Relaxed point defects in Na7Li (Fm-3m)

Each is one defect in a periodic cell, named by the atoms that it adds and removes. Nearby atoms may have rearranged, and its site needn't be the most stable one. Unless it was free, the lattice is the bulk crystal's, which may come from another functional.

Cu in place of one Na atom (CuLi6Na41), relaxed in r2SCAN:
48
Lattice="10.4466 -5.2233 5.2233 0 10.4466 -10.4466 -15.6699 10.4466 5.2233" pbc="T T T"
Na 2.498 7.886 -5.266
Na 0.005 5.226 -5.222
Li 5.103 5.236 -5.231
Na -2.525 7.89 -5.244
Na -5.219 10.461 -5.209
Li -0.035 10.489 -5.168
Na -7.787 13.122 -5.166
Na -10.442 15.733 -5.161
Na -13.218 18.459 -5.216
Na 10.413 2.815 -2.811
Na 7.963 5.233 -2.762
Na 5.222 7.792 -2.669
Na 5.228 2.615 -2.61
Na -2.488 5.182 -2.561
Na 2.535 5.204 -2.559
Na 0.005 7.889 -2.558
Na -7.83 10.45 -2.609
Na -10.448 13.12 -2.564
Na -2.649 10.505 -2.549
Na 0.045 2.415 -2.41
Na -5.218 13.232 -2.438
Na -7.664 15.678 -2.435
Cu 0.007 0.004 0.002
Li 5.354 -0.006 0.011
Na 2.494 2.462 0.008
Li 0.047 5.28 0.041
Na -2.607 7.838 0.002
Li -5.259 10.396 -0.037
Na -7.708 13.213 -0.004
Na 2.451 -0.002 2.439
Na 0.006 2.444 2.443
Na 5.229 -2.609 2.614
Na 5.235 2.555 2.568
Na -7.83 5.226 2.614
Na -2.564 5.171 2.552
Na -5.218 7.786 2.562
Na -7.748 10.472 2.562
Na -2.725 10.494 2.565
Na -10.435 7.883 2.672
Na -13.176 10.443 2.766
Na 8.007 -2.783 5.22
Na 5.228 -0.058 5.165
Na -2.607 2.614 5.225
Na 2.574 2.554 5.17
Li -5.177 5.187 5.172
Na 0.004 5.214 5.213
Na -2.688 7.787 5.247
Na -7.711 7.789 5.269

Cu in place of one Li atom (CuLi5Na42), relaxed in r2SCAN:
48
Lattice="10.4466 -5.2233 5.2233 0 10.4466 -10.4466 -15.6699 10.4466 5.2233" pbc="T T T"
Na 2.584 7.799 -5.273
Na -0.027 5.261 -5.189
Na -2.609 7.837 -5.221
Li 0.003 10.432 -5.237
Na -7.73 13.032 -5.182
Na -2.675 13.029 -5.2
Na -10.327 15.665 -5.213
Na 5.229 7.789 -2.657
Na 0.006 2.662 -2.561
Na 2.616 5.226 -2.61
Na 7.873 5.174 -2.649
Na -2.64 5.278 -2.571
Na 0.02 7.866 -2.567
Na -10.441 13.061 -2.609
Na -7.729 15.633 -2.581
Na -10.427 18.241 -2.639
Na -2.677 10.443 -2.49
Na -7.723 10.454 -2.474
Na -5.218 8.005 -2.439
Na -5.183 12.868 -2.418
Na 0.039 0.035 0.036
Li 5.227 0.018 0.018
Na -2.607 2.614 0.001
Na 5.262 5.192 -0.031
Li 0.005 5.267 0.043
Na -7.768 7.951 -0.004
Na -2.711 7.975 0.007
Cu -5.197 10.457 0.004
Na -7.72 12.925 -0.003
Na -2.681 12.938 0.008
Li -10.442 15.632 -0.04
Na 2.651 2.654 0.055
Na -5.253 8.035 2.414
Na -5.218 12.895 2.45
Na -2.715 10.445 2.476
Na -7.763 10.456 2.496
Na 2.617 0.002 2.613
Na -0.011 2.658 2.64
Na -7.759 5.248 2.582
Na -2.708 5.267 2.584
Na -10.444 7.838 2.616
Na -10.457 13.034 2.569
Na 5.197 -0.03 5.191
Li -5.217 5.226 5.225
Na -0.11 5.235 5.216
Na -7.758 7.87 5.203
Na -2.709 7.867 5.184
Na -2.676 5.204 7.869
